Relaxed point defects in Mg3P2O8 (R-3m)

Each is one defect in a periodic cell, named by the atoms that it adds and removes. Nearby atoms may have rearranged, and its site needn't be the most stable one. Unless it was free, the lattice is the bulk crystal's, which may come from another functional.

One interstitial P atom (Mg24O64P17, charge +4, atomic moments summing to 0.9 μB), loosely relaxed in r2SCAN:
105
Lattice="-5.8475 3.376 8.5707 -5.8475 -3.376 -8.5707 0 -6.7521 8.5707" pbc="T T T"
Mg -5.853 -5.075 -6.381
Mg -7.321 -2.535 -6.383
O -5.743 -3.315 -5.322
P -5.786 -3.339 -3.75
O -5.739 -4.767 -3.258
O -7.001 -2.588 -3.259
O -4.377 -2.52 -3.257
Mg -7.325 -5.899 -2.086
Mg -8.773 -3.394 -2.092
Mg -2.92 -3.456 -1.777
Mg -4.456 -0.804 -1.768
Mg -1.391 -0.808 -1.777
O -5.858 -6.747 -1.039
O -7.135 -4.12 -1.014
O -4.603 -4.121 -0.987
O -5.874 -1.926 -0.986
O -8.771 -1.702 -1.04
O -2.923 -1.689 -0.897
P -5.877 -3.394 -0.533
P -5.877 -6.736 0.558
P -8.771 -1.724 0.557
P -2.923 -1.689 0.698
O -5.871 -8.204 1.012
O -7.135 -6.01 1.04
O -4.603 -6.007 1.012
O -8.77 -3.176 1.038
O -10.04 -0.988 1.01
O -7.503 -0.984 1.012
O -5.858 -3.383 1.064
O -2.923 -3.17 1.104
O -4.206 -0.948 1.105
O -1.64 -0.949 1.105
Mg -7.326 -4.228 2.112
Mg -4.389 -4.209 2.187
Mg -1.456 -4.21 2.189
Mg -5.841 -1.696 2.191
Mg -4.376 0.842 2.191
O -2.925 -5.186 3.249
O -8.77 -5.065 3.225
O -4.363 -7.61 3.284
O -6.994 -7.543 3.283
O -5.735 -5.363 3.283
O -4.201 -2.428 3.333
O -1.644 -2.427 3.333
O -10.031 -2.291 3.283
O -7.514 -2.288 3.283
O -2.922 -0.212 3.334
O -8.777 0.016 3.279
O -5.952 0.06 3.252
P -5.782 -6.79 3.777
P -2.923 -1.689 3.773
P -8.773 -1.61 3.773
P -2.945 -8.427 4.298
P -8.771 -5.065 4.822
P -2.926 -5.136 4.821
P -5.912 0.037 4.826
O -5.741 -6.814 5.347
O -2.929 -6.766 5.314
O -8.771 -6.543 5.259
O -4.184 -4.46 5.313
O -1.666 -4.463 5.313
O -10.05 -4.327 5.261
O -7.492 -4.327 5.261
O -8.772 -1.565 5.345
O -5.95 -1.395 5.314
O -7.311 0.845 5.321
O -4.691 0.785 5.314
O -2.922 -1.69 5.369
Mg -7.321 -7.597 6.408
Mg -5.854 -5.054 6.408
Mg -10.237 -2.542 6.406
Mg -7.303 -2.542 6.405
Mg -4.372 -2.521 6.481
O -10.053 -5.806 7.49
O -7.488 -5.806 7.489
O -8.77 -3.583 7.49
O -5.836 -3.37 7.531
O -4.193 -5.766 7.585
O -1.656 -5.769 7.583
O -2.923 -3.577 7.557
O -7.09 -0.749 7.586
O -4.558 -0.745 7.559
O -5.82 1.45 7.586
P -8.77 -5.065 7.896
P -2.924 -5.03 8.038
P -5.816 -0.019 8.039
P -5.817 -3.36 9.128
O -8.77 -5.066 9.491
O -2.924 -5.052 9.635
O -5.824 -4.828 9.582
O -7.09 -2.628 9.581
O -4.559 -2.634 9.61
O -5.836 -0.007 9.636
Mg -10.302 -5.953 10.365
Mg -7.241 -5.948 10.377
Mg -8.768 -3.295 10.364
Mg -2.925 -3.359 10.684
Mg -4.37 -0.854 10.684
O -7.327 -4.225 11.85
O -4.7 -4.165 11.854
O -5.957 -1.984 11.854
P -5.917 -3.414 12.344
O -5.955 -3.438 13.916
Mg -4.375 -4.222 14.975
Mg -5.841 -1.68 14.977

O in place of one Mg atom (Mg23O65P16, charge -2), loosely relaxed in r2SCAN:
104
Lattice="-5.8475 3.376 8.5707 -5.8475 -3.376 -8.5707 0 -6.7521 8.5707" pbc="T T T"
Mg -5.857 -5.042 -6.42
Mg -4.393 -2.523 -6.385
O -5.904 -3.389 -5.337
P -5.916 -3.349 -3.72
O -4.726 -2.538 -3.352
O -7.225 -2.654 -3.284
O -5.881 -4.817 -3.244
Mg -4.367 -1.01 -2.167
Mg -7.317 -5.888 -2.144
Mg -4.376 -5.699 -1.975
O -5.86 -6.752 -1.023
O -7.262 -4.086 -0.998
O -5.95 -1.901 -1.012
O -8.774 -1.641 -1.03
O -2.928 -1.641 -0.988
O -4.774 -4.151 -0.824
P -5.984 -3.36 -0.521
P -2.926 -1.698 0.546
P -5.856 -6.763 0.573
P -8.772 -1.638 0.56
O -5.858 -8.232 1.02
O -7.126 -6.025 1.027
O -4.58 -6.045 1.033
O -2.931 -3.158 1.044
O -8.782 -3.102 1.014
O -4.203 -0.964 1.036
O -1.648 -0.97 1.038
O -10.034 -0.892 1.031
O -7.505 -0.894 1.017
O -5.964 -3.328 1.085
Mg -2.927 -6.746 2.148
Mg -4.396 -4.203 2.065
Mg -5.827 -1.673 2.126
Mg -4.377 0.817 2.109
Mg -1.474 0.816 2.102
Mg -10.224 -4.216 2.189
Mg -7.317 -4.24 2.161
Mg -7.295 0.855 2.172
O -7.469 -2.439 3.112
O -4.568 -7.478 3.238
O -5.84 -5.289 3.245
O -8.779 -5.087 3.248
O -2.926 -5.048 3.238
O -10.042 -2.405 3.19
O -2.926 -0.237 3.237
O -5.794 -0.019 3.236
O -7.111 -7.493 3.252
O -4.201 -2.437 3.259
O -1.65 -2.437 3.261
O -8.751 -0.224 3.272
P -8.732 -1.714 3.573
P -5.84 -6.754 3.709
P -2.927 -1.704 3.697
P -2.929 -5.066 4.846
P -8.773 -5.091 4.868
P -5.784 0.026 4.854
O -8.582 -2.04 5.109
O -6.984 0.821 5.23
O -5.838 -6.754 5.302
O -8.791 -6.575 5.296
O -2.928 -6.532 5.286
O -10.048 -4.367 5.3
O -7.482 -4.415 5.285
O -4.198 -4.324 5.3
O -1.659 -4.324 5.303
O -2.929 -1.699 5.295
O -5.813 -1.433 5.344
O -4.479 0.733 5.286
O -8.879 -1.022 6.158
Mg -7.314 -7.594 6.403
Mg -5.863 -5.044 6.402
Mg -4.399 -2.509 6.418
Mg -2.929 0.016 6.415
Mg -7.337 2.359 6.404
Mg -7.361 -2.228 6.681
O -10.044 -5.788 7.544
O -7.503 -5.793 7.545
O -4.209 -5.79 7.532
O -1.655 -5.792 7.533
O -2.934 -3.591 7.54
O -8.77 -3.59 7.566
O -5.856 -3.354 7.551
O -4.447 -0.697 7.578
O -5.738 1.502 7.57
O -6.941 -0.711 7.767
P -8.772 -5.057 7.999
P -2.932 -5.07 7.97
P -5.708 0.045 8.066
P -5.845 -3.374 9.146
O -8.771 -5.065 9.608
O -2.93 -5.063 9.585
O -5.842 -4.845 9.59
O -7.124 -2.655 9.604
O -4.578 -2.636 9.604
O -5.723 0.065 9.675
Mg -7.306 -0.817 10.638
Mg -2.931 -3.393 10.716
O -7.131 -4.101 11.808
O -4.593 -4.115 11.821
O -5.858 -1.908 11.825
P -5.862 -3.376 12.28
O -5.866 -3.378 13.873
Mg -4.386 -4.214 14.977
Mg -5.851 -1.681 14.978

O in place of one Mg atom (Mg23O65P16, charge -4), loosely relaxed in r2SCAN:
104
Lattice="-5.8475 3.376 8.5707 -5.8475 -3.376 -8.5707 0 -6.7521 8.5707" pbc="T T T"
Mg -5.866 -5.072 -6.29
Mg -4.364 -2.544 -6.317
O -5.895 -3.358 -5.286
P -5.904 -3.331 -3.678
O -7.209 -2.611 -3.253
O -4.696 -2.553 -3.273
O -5.895 -4.776 -3.187
Mg -4.351 -0.909 -2.252
Mg -8.772 -3.337 -2.149
Mg -4.201 -5.617 -1.557
O -5.915 -6.782 -1.093
O -7.302 -4.019 -0.981
O -6.017 -1.777 -0.988
O -2.923 -1.477 -1.031
O -4.823 -3.94 -0.853
O -8.773 -1.659 -0.924
P -6.088 -3.224 -0.519
P -6.054 -6.875 0.503
P -2.922 -1.465 0.509
P -8.774 -1.656 0.679
O -5.99 -8.339 0.933
O -7.297 -6.101 0.928
O -4.85 -6.169 1.033
O -2.92 -2.872 1.043
O -4.225 -0.803 0.994
O -1.621 -0.8 0.996
Mg -4.252 -4.286 1.137
O -6.018 -3.269 1.087
O -8.774 -3.115 1.146
O -10.039 -0.919 1.14
O -7.507 -0.921 1.14
Mg -7.329 0.834 2.247
Mg -10.251 -4.182 2.313
Mg -7.294 -4.188 2.306
Mg -5.836 -1.7 2.288
O -2.924 -5.052 3.04
O -7.156 -7.542 3.207
O -4.622 -7.526 3.19
O -5.937 -5.341 3.226
O -8.773 -5.14 3.237
O -2.926 -0.106 3.239
O -4.205 -2.277 3.282
O -1.643 -2.274 3.285
O -5.803 0.015 3.286
O -10.047 -2.408 3.383
O -7.502 -2.412 3.383
O -8.771 -0.23 3.4
P -5.876 -6.788 3.65
P -2.925 -1.59 3.687
P -8.773 -1.696 3.916
P -2.925 -5.05 4.614
P -8.773 -5.157 4.845
P -5.795 0.043 4.893
O -2.925 -6.508 5.138
O -4.189 -4.316 5.139
O -1.659 -4.318 5.138
O -5.861 -6.792 5.254
O -8.775 -6.643 5.288
O -10.056 -4.475 5.252
O -7.491 -4.475 5.253
O -2.926 -1.614 5.298
O -7.002 0.82 5.299
O -4.489 0.762 5.319
O -5.804 -1.403 5.383
O -8.774 -1.781 5.462
Mg -5.838 -5.038 6.25
Mg -4.397 -2.543 6.279
Mg -1.452 -2.547 6.268
Mg -7.352 2.469 6.309
Mg -7.327 -7.59 6.397
Mg -7.496 -2.243 7.007
O -4.201 -5.773 7.388
O -1.65 -5.773 7.388
O -8.775 -3.843 7.415
O -2.925 -3.594 7.389
O -5.788 -3.41 7.478
O -10.067 -5.937 7.552
O -7.483 -5.938 7.552
O -4.395 -0.647 7.589
O -5.68 1.594 7.583
O -6.873 -0.57 7.718
P -2.925 -5.061 7.85
P -8.775 -5.232 7.968
P -5.61 0.148 8.052
O -8.774 -1.844 8.656
P -5.65 -3.506 9.074
O -2.926 -5.075 9.457
O -5.713 -4.971 9.504
O -4.406 -2.732 9.496
O -8.774 -5.126 9.577
O -6.854 -2.804 9.607
Mg -7.443 -0.918 9.712
O -5.679 0.104 9.658
Mg -8.779 -3.213 10.257
Mg -4.371 -5.914 10.686
Mg -1.479 -5.911 10.687
Mg -2.928 -3.409 10.672
O -7.075 -4.154 11.766
O -4.542 -4.168 11.777
O -5.76 -1.968 11.793
P -5.821 -3.414 12.221
O -5.836 -3.415 13.825
Mg -5.858 -1.664 14.827
Mg -4.373 -4.216 14.969

O in place of one Mg atom (Mg23O65P16, charge -1, atomic moments summing to 0.9 μB), loosely relaxed in r2SCAN:
104
Lattice="-5.8475 3.376 8.5707 -5.8475 -3.376 -8.5707 0 -6.7521 8.5707" pbc="T T T"
O -5.914 -3.403 -5.346
P -5.936 -3.368 -3.734
O -4.734 -2.567 -3.352
O -7.232 -2.666 -3.287
O -5.878 -4.833 -3.249
Mg -4.364 -1.011 -2.176
Mg -4.4 -5.776 -1.96
O -5.878 -6.761 -1.012
O -7.25 -4.103 -1.003
O -5.936 -1.92 -1.022
O -8.775 -1.651 -1.022
O -2.926 -1.672 -1.01
O -4.754 -4.172 -0.899
P -5.968 -3.38 -0.543
P -2.926 -1.715 0.528
P -5.873 -6.761 0.584
P -8.775 -1.648 0.566
O -5.873 -8.23 1.031
O -7.138 -6.021 1.043
O -4.594 -6.042 1.036
O -2.925 -3.178 1.026
O -8.775 -3.107 1.048
O -4.198 -0.981 1.024
O -1.653 -0.981 1.024
O -10.041 -0.908 1.034
O -7.508 -0.908 1.034
O -5.941 -3.351 1.067
Mg -4.388 -4.213 2.086
Mg -5.81 -1.675 2.106
Mg -0.041 -1.675 2.105
Mg -4.364 0.809 2.102
Mg -1.486 0.809 2.101
Mg -4.423 -9.251 2.157
Mg -8.772 -6.765 2.17
Mg -2.925 -6.748 2.161
Mg -10.231 -4.23 2.166
Mg -7.315 -4.23 2.167
O -4.583 -7.473 3.245
O -2.926 -5.06 3.244
O -4.2 -2.45 3.248
O -10.049 -2.385 3.24
O -7.496 -2.387 3.237
O -1.65 -2.45 3.248
O -2.925 -0.252 3.228
O -5.785 -0.027 3.223
O -7.124 -7.492 3.265
O -5.858 -5.282 3.263
O -8.773 -5.044 3.275
O -8.773 -0.164 3.262
P -8.772 -1.641 3.559
P -5.854 -6.751 3.719
P -2.925 -1.716 3.69
P -2.925 -5.081 4.85
P -5.763 0.005 4.836
P -8.773 -5.024 4.886
O -6.967 0.803 5.219
O -5.849 -6.755 5.313
O -8.774 -6.501 5.32
O -2.926 -6.548 5.287
O -10.045 -4.288 5.325
O -7.501 -4.289 5.325
O -4.195 -4.339 5.304
O -1.656 -4.339 5.304
O -8.765 -1.782 5.252
O -2.925 -1.712 5.287
O -5.817 -1.46 5.32
O -4.468 0.711 5.284
O -8.781 -0.652 6.078
Mg -7.316 -7.596 6.41
Mg -5.827 -5.069 6.423
Mg -0.024 -5.068 6.422
Mg -4.372 -2.535 6.418
Mg -1.476 -2.533 6.418
Mg -2.927 -0.002 6.418
Mg -7.337 2.361 6.392
Mg -7.293 -2.408 6.604
O -10.045 -5.766 7.548
O -7.501 -5.766 7.548
O -4.199 -5.807 7.538
O -1.65 -5.807 7.538
O -2.925 -3.606 7.537
O -5.765 1.454 7.547
O -8.772 -3.559 7.573
O -5.818 -3.386 7.559
O -4.451 -0.729 7.567
O -6.946 -0.799 7.665
P -2.925 -5.083 7.977
P -8.773 -5.04 8.006
P -5.734 -0.007 8.026
P -5.824 -3.385 9.155
O -2.925 -5.065 9.589
O -8.773 -5.05 9.608
O -5.825 -4.855 9.602
O -7.103 -2.666 9.606
O -4.56 -2.645 9.615
O -5.76 0.023 9.636
Mg -7.275 -5.875 10.727
Mg -7.311 -0.838 10.658
O -7.115 -4.098 11.815
O -4.574 -4.116 11.836
O -5.839 -1.907 11.834
P -5.845 -3.376 12.29
O -5.851 -3.38 13.884
Mg -4.385 -4.22 14.982

O in place of one Mg atom (Mg23O65P16, charge -3, atomic moments summing to 0.8 μB), loosely relaxed in r2SCAN:
104
Lattice="-5.8475 3.376 8.5707 -5.8475 -3.376 -8.5707 0 -6.7521 8.5707" pbc="T T T"
Mg -4.389 -2.58 -6.371
Mg -5.878 -5.08 -6.315
O -5.897 -3.374 -5.293
P -5.898 -3.337 -3.686
O -7.199 -2.616 -3.26
O -4.686 -2.567 -3.28
O -5.881 -4.791 -3.191
Mg -8.772 -3.329 -2.175
Mg -4.361 -0.925 -2.241
Mg -4.28 -5.594 -1.796
O -5.88 -6.772 -1.077
O -7.303 -4.031 -0.993
O -6.006 -1.8 -0.994
O -8.773 -1.654 -0.955
O -2.925 -1.496 -1.038
O -4.827 -3.987 -0.86
P -6.076 -3.25 -0.525
P -5.953 -6.875 0.518
P -2.925 -1.509 0.499
P -8.774 -1.666 0.647
O -5.949 -8.341 0.953
O -4.685 -6.227 1.025
O -7.185 -6.084 0.962
O -2.924 -2.947 0.988
O -4.219 -0.842 0.999
O -1.631 -0.841 0.999
O -6.008 -3.29 1.081
O -8.773 -3.125 1.117
O -10.044 -0.933 1.1
O -7.503 -0.934 1.1
Mg -4.283 -4.328 1.304
Mg -4.369 0.832 2.116
Mg -1.482 0.833 2.116
Mg -7.31 0.796 2.199
Mg -10.255 -4.185 2.298
Mg -7.292 -4.186 2.295
Mg -5.821 -1.705 2.257
O -2.926 -5.009 3.053
O -7.142 -7.532 3.212
O -4.603 -7.542 3.219
O -5.884 -5.341 3.208
O -8.773 -5.128 3.239
O -2.926 -0.128 3.237
O -10.048 -2.402 3.339
O -7.498 -2.403 3.339
O -4.199 -2.311 3.258
O -1.65 -2.309 3.259
O -8.773 -0.218 3.337
O -5.802 0.002 3.277
P -5.868 -6.787 3.663
P -2.925 -1.614 3.68
P -8.773 -1.681 3.845
P -2.925 -5.005 4.655
P -8.773 -5.129 4.851
P -5.8 0.038 4.884
O -2.925 -6.478 5.123
O -4.192 -4.285 5.168
O -1.659 -4.285 5.168
O -5.859 -6.776 5.261
O -8.773 -6.611 5.295
O -10.052 -4.427 5.261
O -7.496 -4.426 5.262
O -2.926 -1.628 5.289
O -7.013 0.808 5.291
O -4.5 0.759 5.311
O -8.773 -1.744 5.388
O -5.817 -1.416 5.378
Mg -5.843 -5.029 6.279
Mg -4.388 -2.516 6.337
Mg -1.462 -2.516 6.335
Mg -7.34 2.451 6.327
Mg -10.22 -7.574 6.417
Mg -7.327 -7.573 6.417
Mg -7.418 -2.223 6.771
O -4.199 -5.767 7.404
O -1.652 -5.767 7.404
O -2.925 -3.578 7.438
O -10.055 -5.864 7.547
O -7.492 -5.863 7.547
O -8.774 -3.723 7.497
O -5.819 -3.398 7.493
O -4.393 -0.656 7.577
O -5.693 1.573 7.575
O -6.868 -0.617 7.71
P -2.925 -5.055 7.872
P -8.774 -5.152 7.994
P -5.62 0.124 8.045
O -8.774 -1.692 8.478
P -5.746 -3.501 9.088
O -2.926 -5.066 9.48
O -5.75 -4.967 9.524
O -4.515 -2.709 9.532
O -8.774 -5.123 9.602
O -7.016 -2.855 9.594
O -5.69 0.085 9.652
Mg -7.414 -0.955 9.868
Mg -2.926 -3.389 10.642
Mg -8.773 -3.413 10.728
O -7.095 -4.167 11.79
O -4.557 -4.156 11.782
O -5.814 -1.966 11.777
P -5.83 -3.411 12.233
O -5.84 -3.4 13.832
Mg -5.854 -1.653 14.851

O in place of one Mg atom (Mg23O65P16, charge +1, atomic moments summing to 0.9 μB), loosely relaxed in r2SCAN:
104
Lattice="-5.8475 3.376 8.5707 -5.8475 -3.376 -8.5707 0 -6.7521 8.5707" pbc="T T T"
Mg -5.826 -5.06 -6.352
O -5.889 -3.369 -5.326
P -5.93 -3.376 -3.731
O -5.915 -4.838 -3.267
O -7.197 -2.637 -3.275
O -4.672 -2.623 -3.314
Mg -4.389 -0.958 -2.25
Mg -4.369 -5.783 -2.12
O -2.664 -3.324 -1.286
O -5.855 -6.75 -1.038
O -4.743 -4.173 -0.962
O -7.238 -4.072 -1.004
O -2.767 -1.952 -0.991
O -5.871 -1.909 -1.032
O -8.789 -1.661 -1.022
P -5.943 -3.372 -0.541
P -5.865 -6.756 0.554
P -8.794 -1.649 0.57
P -2.891 -1.766 0.758
O -5.871 -8.224 1.004
O -7.133 -6.01 1.004
O -4.592 -6.028 1.032
O -8.797 -3.123 1.028
O -4.174 -1.014 0.987
O -10.066 -0.924 1.027
O -7.517 -0.922 1.032
O -5.907 -3.349 1.055
O -2.9 -3.224 1.144
O -1.627 -0.998 1.057
Mg -7.316 -9.262 2.14
Mg -4.404 -9.263 2.115
Mg -10.224 -4.219 2.141
Mg -4.427 -4.253 2.179
Mg -7.326 -4.217 2.169
Mg -5.88 -1.699 2.185
O -7.136 -7.487 3.235
O -4.59 -7.489 3.246
O -8.776 -5.066 3.245
O -10.048 -2.413 3.229
O -7.499 -2.414 3.24
O -8.776 -0.213 3.247
O -2.928 -0.25 3.243
O -5.788 -0.005 3.213
O -5.866 -5.286 3.254
O -2.937 -5.097 3.264
O -4.202 -2.441 3.274
O -1.65 -2.438 3.295
P -5.869 -6.754 3.701
P -8.769 -1.696 3.732
P -2.932 -1.706 3.734
P -8.775 -5.053 4.849
P -5.779 0.023 4.823
P -2.936 -5.112 4.859
O -6.998 0.808 5.207
O -5.861 -6.768 5.293
O -2.937 -6.595 5.289
O -8.767 -6.528 5.292
O -4.209 -4.383 5.311
O -1.663 -4.381 5.307
O -10.042 -4.317 5.296
O -7.491 -4.335 5.291
O -8.788 -1.729 5.262
O -2.934 -1.703 5.326
O -5.805 -1.445 5.3
O -4.493 0.736 5.294
Mg -7.332 -2.511 6.315
Mg -7.328 -7.573 6.419
Mg -10.2 -7.549 6.372
Mg -11.677 -5.064 6.425
Mg -5.852 -5.09 6.45
Mg -4.389 -2.579 6.385
Mg -1.481 -2.563 6.433
Mg -2.932 0.021 6.397
O -4.189 -5.908 7.531
O -1.66 -5.897 7.522
O -10.034 -5.779 7.53
O -7.495 -5.788 7.537
O -2.937 -3.672 7.526
O -8.758 -3.568 7.539
O -5.863 -3.336 7.507
O -7.054 -0.644 7.506
O -5.833 1.56 7.539
O -4.59 -0.693 7.564
P -2.924 -5.145 7.97
P -8.764 -5.039 7.979
P -5.757 0.139 8.039
P -5.845 -3.339 9.108
O -8.766 -5.052 9.584
O -2.923 -5.107 9.573
O -5.84 -4.809 9.556
O -7.107 -2.585 9.565
O -4.566 -2.608 9.553
O -5.849 0.062 9.604
Mg -7.29 -5.871 10.72
Mg -4.386 -5.882 10.688
Mg -8.761 -3.363 10.663
Mg -2.929 -3.369 10.657
Mg -7.284 -0.871 10.799
O -7.104 -4.07 11.789
O -4.558 -4.098 11.787
O -5.819 -1.883 11.803
P -5.822 -3.357 12.244
O -5.818 -3.353 13.836
Mg -7.298 -4.285 14.801

O in place of one P atom (Mg24O65P15, charge +1, atomic moments summing to 1.7 μB), loosely relaxed in r2SCAN:
104
Lattice="-5.8475 3.376 8.5707 -5.8475 -3.376 -8.5707 0 -6.7521 8.5707" pbc="T T T"
O -5.847 -3.36 -5.656
O -5.843 -3.094 -3.631
O -6.987 -2.468 -3.342
O -4.698 -2.466 -3.339
O -5.846 -5.43 -3.207
Mg -5.847 -8.438 -2.14
Mg -10.228 -0.845 -2.129
Mg -1.467 -0.845 -2.128
O -7.101 -4.101 -1.181
O -4.593 -4.101 -1.179
O -5.848 -1.899 -1.087
O -5.848 -6.769 -1.002
O -8.737 -1.703 -1.046
O -2.957 -1.702 -1.046
P -5.847 -3.375 -0.654
P -5.848 -6.719 0.586
P -8.741 -1.703 0.566
P -2.955 -1.703 0.566
O -5.848 -3.394 0.941
O -5.848 -8.185 1.027
O -7.128 -5.985 1.016
O -4.568 -5.985 1.016
O -8.748 -3.177 1.01
O -2.948 -3.176 1.01
O -10.009 -0.975 0.998
O -7.472 -0.961 1.016
O -4.224 -0.961 1.016
O -1.687 -0.974 0.998
Mg -7.309 -4.215 2.137
Mg -4.386 -4.214 2.136
Mg -5.847 -1.69 2.126
Mg -8.782 -6.742 2.165
Mg -2.913 -6.742 2.165
Mg -1.462 -4.232 2.162
Mg -7.298 0.852 2.17
Mg -4.397 0.852 2.17
O -5.847 -5.262 3.248
O -7.121 -7.465 3.262
O -4.574 -7.465 3.262
O -8.764 -5.061 3.274
O -2.931 -5.06 3.274
O -10.061 -2.414 3.275
O -7.517 -2.41 3.256
O -4.178 -2.41 3.256
O -1.635 -2.414 3.274
O -8.778 -0.2 3.274
O -2.917 -0.2 3.275
O -5.848 -0.007 3.275
P -5.847 -6.73 3.715
P -8.783 -1.669 3.723
P -2.912 -1.669 3.723
P -8.753 -5.072 4.868
P -2.942 -5.072 4.868
P -5.847 -0.007 4.87
O -5.847 -6.706 5.316
O -8.746 -6.539 5.332
O -2.949 -6.538 5.331
O -10.025 -4.354 5.339
O -1.67 -4.353 5.339
O -7.49 -4.322 5.322
O -4.205 -4.322 5.321
O -8.773 -1.676 5.322
O -2.921 -1.676 5.322
O -5.848 -1.477 5.32
O -7.121 0.724 5.33
O -4.575 0.725 5.331
Mg -5.848 -5.023 6.421
Mg -7.289 -2.533 6.424
Mg -4.407 -2.533 6.423
Mg -7.3 -7.482 6.508
Mg -4.394 -7.482 6.508
Mg -10.14 -2.63 6.508
Mg -1.555 -2.63 6.507
Mg -8.691 -0.04 6.493
Mg -3.006 -0.042 6.495
O -10.017 -5.789 7.568
O -7.469 -5.774 7.571
O -4.225 -5.773 7.57
O -1.677 -5.788 7.568
O -8.731 -3.588 7.572
O -2.963 -3.587 7.572
O -5.847 -3.366 7.565
O -7.114 -0.753 7.565
O -4.582 -0.754 7.565
O -5.847 1.454 7.559
P -8.747 -5.055 8.023
P -2.947 -5.055 8.023
P -5.848 -0.011 8.018
P -5.848 -3.37 9.168
O -8.744 -5.049 9.615
O -2.951 -5.049 9.615
O -5.848 -4.837 9.622
O -7.119 -2.636 9.622
O -4.577 -2.636 9.622
O -5.848 -0.019 9.612
Mg -10.202 -5.895 10.663
Mg -1.494 -5.895 10.664
Mg -4.386 -0.857 10.732
Mg -5.848 1.666 10.679
O -7.121 -4.107 11.859
O -4.575 -4.107 11.86
O -5.847 -1.901 11.862
P -5.848 -3.373 12.308
O -5.847 -3.379 13.911

O in place of one P atom (Mg24O65P15, charge -1, atomic moments summing to 1.7 μB), loosely relaxed in r2SCAN:
104
Lattice="-5.8475 3.376 8.5707 -5.8475 -3.376 -8.5707 0 -6.7521 8.5707" pbc="T T T"
Mg -7.28 -2.56 -6.428
Mg -4.415 -2.56 -6.428
Mg -5.847 -5.088 -6.295
O -5.848 -3.385 -5.601
O -5.847 -3.107 -3.434
O -5.847 -5.477 -3.303
O -7.061 -2.403 -3.248
O -4.632 -2.403 -3.248
Mg -8.716 -3.366 -2.202
Mg -2.98 -3.365 -2.203
Mg -5.848 -8.431 -2.146
Mg -10.224 -0.849 -2.123
Mg -1.471 -0.849 -2.123
O -7.103 -4.119 -1.14
O -4.592 -4.118 -1.14
O -8.731 -1.704 -1.052
O -2.964 -1.704 -1.052
O -5.848 -6.782 -0.984
O -5.847 -1.898 -1.013
P -5.847 -3.385 -0.643
P -5.848 -6.739 0.591
P -8.732 -1.718 0.555
P -2.963 -1.718 0.555
O -5.848 -8.19 1.037
O -7.124 -5.99 1.027
O -4.571 -5.99 1.027
O -5.847 -3.413 0.962
O -8.712 -3.196 0.991
O -2.983 -3.195 0.991
O -9.989 -0.998 0.989
O -7.46 -0.97 1.007
O -4.235 -0.97 1.008
O -1.706 -0.998 0.989
Mg -10.214 -4.222 2.121
Mg -7.295 -4.227 2.139
Mg -4.4 -4.227 2.139
Mg -1.481 -4.222 2.122
Mg -5.847 -1.705 2.113
Mg -8.745 -6.759 2.161
Mg -2.95 -6.759 2.16
Mg -7.319 0.827 2.153
Mg -4.376 0.827 2.153
O -9.987 -2.478 3.229
O -1.707 -2.478 3.229
O -7.124 -7.436 3.263
O -4.571 -7.435 3.263
O -5.847 -5.248 3.263
O -8.762 -5.073 3.268
O -2.933 -5.073 3.267
O -7.469 -2.429 3.253
O -4.226 -2.429 3.253
O -8.748 -0.232 3.265
O -2.946 -0.232 3.265
O -5.847 -0.007 3.262
P -5.847 -6.727 3.718
P -8.757 -1.704 3.7
P -2.938 -1.704 3.7
P -8.76 -5.078 4.866
P -2.935 -5.078 4.866
P -5.848 0.001 4.862
O -5.847 -6.677 5.321
O -8.747 -6.544 5.328
O -2.948 -6.544 5.328
O -10.036 -4.374 5.322
O -1.659 -4.373 5.322
O -7.503 -4.317 5.32
O -4.192 -4.318 5.32
O -8.765 -1.695 5.301
O -2.929 -1.695 5.301
O -5.848 -1.465 5.324
O -7.121 0.737 5.308
O -4.574 0.737 5.308
Mg -5.848 -5.008 6.4
Mg -10.217 -2.599 6.443
Mg -1.477 -2.599 6.442
Mg -7.315 -2.5 6.446
Mg -4.38 -2.501 6.446
Mg -7.282 -7.509 6.496
Mg -4.413 -7.509 6.496
O -7.122 -0.714 7.549
O -4.573 -0.714 7.549
O -5.847 1.484 7.539
O -10.029 -5.803 7.556
O -7.481 -5.769 7.568
O -4.214 -5.769 7.568
O -1.666 -5.803 7.556
O -8.765 -3.59 7.564
O -2.93 -3.59 7.564
O -5.847 -3.357 7.554
P -8.77 -5.058 8.015
P -2.925 -5.058 8.015
P -5.847 0.02 8.002
P -5.848 -3.375 9.158
O -8.772 -5.064 9.611
O -2.923 -5.064 9.611
O -5.848 -4.843 9.608
O -7.123 -2.643 9.603
O -4.572 -2.643 9.603
O -5.847 0.006 9.602
O -7.121 -4.111 11.839
O -4.574 -4.111 11.84
O -5.847 -1.908 11.831
P -5.847 -3.375 12.287
O -5.848 -3.382 13.89
